Relaxed structures: Fm-3m NaBr(110) on Pnnm InS(010)

5 cells of NaBr(110) on 7 of InS(010), with [001] along [101]; the film is strained by +1.9% and −0.6% in the plane and −0.2% along its normal. The learned potential PET-MAD placed the film on the substrate, for up to three pairs of terminations. DFT then relaxed up to 6 Å on each side of the interface, with the rest of the substrate held and the rest of the film rigid, and the same atoms of each slab alone.

The interface (45 Br, 70 In, 45 Na and 70 S atoms), relaxed in r2SCAN+rVV10:
230
Lattice="3.9544 4.4877 0 -15.8176 13.463 0 0 0 60.48" pbc="T T F"
S -1.993 1.839 7.809
S -5.947 6.327 7.809
S -1.993 6.327 7.809
S -9.901 10.815 7.809
S -5.947 10.815 7.809
S -13.856 15.303 7.809
S -9.901 15.303 7.809
In -0.019 0.786 8.793
In -3.974 5.273 8.793
In -0.019 5.273 8.793
In -7.928 9.761 8.793
In -3.974 9.761 8.793
In -11.882 14.249 8.793
In -7.928 14.249 8.793
In -3.953 3.924 11.22
In 0.001 3.924 11.22
In -7.908 8.412 11.22
In -3.953 8.412 11.22
In -11.862 12.9 11.22
In -7.908 12.9 11.22
In -11.862 17.387 11.22
S -1.977 2.329 11.556
S 1.977 2.329 11.556
S -5.932 6.816 11.556
S -1.977 6.816 11.556
S -9.886 11.304 11.556
S -5.932 11.304 11.556
S -9.886 15.792 11.556
S 0 0.085 13.652
S -3.954 4.572 13.652
S 0 4.572 13.652
S -7.909 9.06 13.652
S -3.954 9.06 13.652
S -11.863 13.548 13.652
S -7.909 13.548 13.652
In -1.977 1.684 14.013
In -5.932 6.171 14.013
In -1.977 6.171 14.013
In -9.886 10.659 14.013
In -5.932 10.659 14.013
In -13.84 15.147 14.013
In -9.886 15.147 14.013
In -1.977 2.804 16.563
In 1.977 2.804 16.563
In -5.932 7.292 16.563
In -1.977 7.292 16.563
In -9.886 11.779 16.563
In -5.932 11.779 16.563
In -9.886 16.267 16.563
S -3.954 4.403 16.924
S 0 4.403 16.924
S -7.909 8.891 16.924
S -3.954 8.891 16.924
S -11.863 13.378 16.924
S -7.909 13.378 16.924
S -11.863 17.866 16.924
S -1.977 2.159 19.002
S -5.932 6.647 19.002
S -1.977 6.647 19.002
S -9.886 11.135 19.002
S -5.932 11.135 19.002
S -13.84 15.622 19.002
S -9.886 15.622 19.002
In 0 0.56 19.363
In -3.954 5.048 19.363
In 0 5.048 19.363
In -7.909 9.535 19.363
In -3.954 9.535 19.363
In -11.863 14.023 19.363
In -7.909 14.023 19.363
In -3.954 3.928 21.913
In 0 3.928 21.913
In -7.909 8.415 21.913
In -3.954 8.415 21.913
In -11.863 12.903 21.913
In -7.909 12.903 21.913
In -11.863 17.391 21.913
S -1.977 2.328 22.274
S 1.977 2.328 22.274
S -5.932 6.816 22.274
S -1.977 6.816 22.274
S -9.886 11.304 22.274
S -5.932 11.304 22.274
S -9.886 15.792 22.274
S 0 0.085 24.352
S -3.954 4.572 24.352
S 0 4.572 24.352
S -7.909 9.06 24.352
S -3.954 9.06 24.352
S -11.863 13.548 24.352
S -7.909 13.548 24.352
In -1.977 1.684 24.713
In -5.932 6.171 24.713
In -1.977 6.171 24.713
In -9.886 10.659 24.713
In -5.932 10.659 24.713
In -13.84 15.147 24.713
In -9.886 15.147 24.713
In -1.977 2.804 27.263
In 1.977 2.804 27.263
In -5.932 7.292 27.263
In -1.977 7.292 27.263
In -9.886 11.779 27.263
In -5.932 11.779 27.263
In -9.886 16.267 27.263
S -3.954 4.403 27.624
S 0 4.403 27.624
S -7.909 8.891 27.624
S -3.954 8.891 27.624
S -11.863 13.378 27.624
S -7.909 13.378 27.624
S -11.863 17.866 27.624
S -2.023 2.151 29.701
S -1.933 6.645 29.741
S -5.939 6.662 29.716
S -9.924 11.149 29.669
S -5.922 11.157 29.696
S -13.817 15.616 29.729
S -9.888 15.573 29.698
In -0.009 0.642 30.019
In -3.939 5.121 30.017
In -7.934 9.619 30.037
In -3.968 9.551 30.042
In -0.002 4.934 30.134
In -11.836 13.922 30.094
In -7.905 13.959 30.113
In -11.998 16.992 32.219
In -4.017 3.661 32.327
In -7.846 8.164 32.366
In -4.019 8.242 32.466
In -11.891 12.633 32.614
In -7.832 12.678 32.633
In -0.058 3.7 32.747
S -9.866 11.195 32.911
S -2.129 2.334 33.182
S -5.768 11.306 33.188
S -10.035 15.86 33.154
S -5.93 7.075 33.409
S 1.983 2.518 33.459
S -1.989 7.343 33.559
Br -8.026 13.595 35.136
Br -11.937 13.473 35.413
Na -9.957 11.191 35.546
Br -0.36 4.285 35.692
Na -10.596 16.289 35.772
Na 1.605 6.443 35.922
Br -7.601 9.518 36.003
Na -5.546 11.7 35.96
Na -1.936 8.679 36.072
Br -3.923 6.363 36.23
Br 3.288 4.784 37.678
Na 1.066 2.766 37.824
Na -5.581 7.905 37.868
Br -3.595 10.145 37.929
Na -2.142 5.281 38.063
Br -0.091 7.435 38.078
Na -11.633 13.358 38.278
Br -9.6 15.541 38.256
Br -6.511 12.868 38.381
Na -8.341 10.547 38.485
Br -0.483 3.867 40.074
Na 1.466 6.141 40.148
Na -1.787 8.849 40.093
Br -13.243 14.784 40.09
Na -11.219 16.989 40.125
Br -3.725 6.572 40.2
Na -4.883 11.436 40.218
Br -10.065 11.981 40.214
Br -6.829 9.162 40.282
Na -8.071 14.21 40.275
Na 1.044 2.54 42.277
Br 3.021 4.784 42.277
Na -2.12 5.233 42.277
Br -0.143 7.477 42.277
Na -5.283 7.925 42.277
Br -3.306 10.169 42.277
Na -8.447 10.618 42.277
Br -6.47 12.862 42.277
Na -11.61 13.311 42.277
Br -9.633 15.555 42.277
Br -0.538 3.887 44.356
Na 1.439 6.13 44.356
Br -3.701 6.579 44.356
Na -1.724 8.823 44.356
Br -6.865 9.272 44.356
Na -4.888 11.516 44.356
Br -10.029 11.964 44.356
Na -8.051 14.208 44.356
Br -13.192 14.657 44.356
Na -11.215 16.901 44.356
Na 1.044 2.54 46.435
Br 3.021 4.784 46.435
Na -2.12 5.233 46.435
Br -0.143 7.477 46.435
Na -5.283 7.925 46.435
Br -3.306 10.169 46.435
Na -8.447 10.618 46.435
Br -6.47 12.862 46.435
Na -11.61 13.311 46.435
Br -9.633 15.555 46.435
Br -0.536 3.888 48.531
Na 1.437 6.132 48.483
Br -3.699 6.58 48.531
Na -1.726 8.824 48.483
Br -6.863 9.273 48.531
Na -4.89 11.517 48.483
Br -10.026 11.965 48.531
Na -8.053 14.21 48.483
Br -13.19 14.658 48.531
Na -11.217 16.902 48.483
Br 3.022 4.789 50.565
Br -0.141 7.481 50.565
Br -3.305 10.174 50.565
Br -6.468 12.866 50.565
Br -9.632 15.559 50.565
Na 1.051 2.546 50.688
Na -2.112 5.238 50.688
Na -5.276 7.931 50.688
Na -8.439 10.623 50.688
Na -11.603 13.316 50.688
Na 1.44 6.139 52.491
Na -1.723 8.832 52.491
Na -4.887 11.524 52.491
Na -8.05 14.217 52.491
Na -11.214 16.909 52.491
Br -0.532 3.887 52.709
Br -3.695 6.58 52.709
Br -6.859 9.272 52.709
Br -10.022 11.965 52.709
Br -13.186 14.658 52.709

The strained slab of Fm-3m NaBr(110) alone (45 Br and 45 Na atoms), relaxed in r2SCAN+rVV10:
90
Lattice="3.9544 4.4877 0 -15.8176 13.463 0 0 0 32" pbc="T T F"
Br -6.53 12.917 6.628
Na -8.505 10.677 6.834
Br -3.709 6.571 8.64
Br -0.424 3.771 8.669
Br -6.91 9.281 8.695
Na -5.049 11.621 8.741
Br -10.106 12.057 8.708
Na -1.75 8.834 8.85
Na -8.017 14.21 8.769
Na 1.535 6.032 8.872
Na -2.111 5.208 10.626
Br -0.135 7.454 10.747
Na -5.271 7.903 10.692
Br -3.36 10.201 10.733
Na 0.949 2.581 10.849
Br 3.032 4.734 10.828
Na -8.463 10.636 10.77
Br -9.608 15.569 10.764
Br -6.489 12.879 10.852
Na -11.531 13.283 10.86
Br -3.7 6.567 12.828
Br -13.192 14.653 12.816
Na -11.197 16.879 12.825
Br -0.574 3.902 12.88
Na 1.445 6.108 12.868
Na -1.737 8.823 12.852
Br -6.852 9.252 12.852
Na -4.892 11.511 12.882
Br -10.009 11.955 12.902
Na -8.068 14.233 12.873
Na 1.042 2.534 14.94
Br 3.019 4.778 14.94
Na -2.122 5.227 14.94
Br -0.144 7.471 14.94
Na -5.285 7.919 14.94
Br -3.308 10.163 14.94
Na -8.449 10.612 14.94
Br -6.471 12.856 14.94
Na -11.612 13.305 14.94
Br -9.635 15.549 14.94
Br -0.54 3.881 17.019
Na 1.437 6.124 17.019
Br -3.703 6.573 17.019
Na -1.726 8.817 17.019
Br -6.867 9.266 17.019
Na -4.89 11.51 17.019
Br -10.03 11.958 17.019
Na -8.053 14.202 17.019
Br -13.194 14.651 17.019
Na -11.217 16.895 17.019
Na 1.042 2.534 19.098
Br 3.019 4.778 19.098
Na -2.122 5.227 19.098
Br -0.144 7.471 19.098
Na -5.285 7.919 19.098
Br -3.308 10.163 19.098
Na -8.449 10.612 19.098
Br -6.471 12.856 19.098
Na -11.612 13.305 19.098
Br -9.635 15.549 19.098
Na 1.435 6.126 21.146
Na -1.728 8.818 21.146
Na -4.892 11.511 21.146
Na -8.055 14.204 21.146
Na -11.219 16.896 21.146
Br -0.537 3.882 21.193
Br -3.701 6.574 21.193
Br -6.864 9.267 21.193
Br -10.028 11.959 21.193
Br -13.191 14.652 21.193
Br 3.021 4.782 23.228
Br -0.143 7.475 23.228
Br -3.306 10.168 23.228
Br -6.47 12.86 23.228
Br -9.633 15.553 23.228
Na 1.049 2.54 23.351
Na -2.114 5.232 23.351
Na -5.278 7.925 23.351
Na -8.441 10.617 23.351
Na -11.605 13.31 23.351
Na 1.438 6.133 25.154
Na -1.725 8.826 25.154
Na -4.889 11.518 25.154
Na -8.052 14.211 25.154
Na -11.216 16.903 25.154
Br -0.533 3.881 25.372
Br -3.697 6.574 25.372
Br -6.861 9.266 25.372
Br -10.024 11.959 25.372
Br -13.188 14.652 25.372
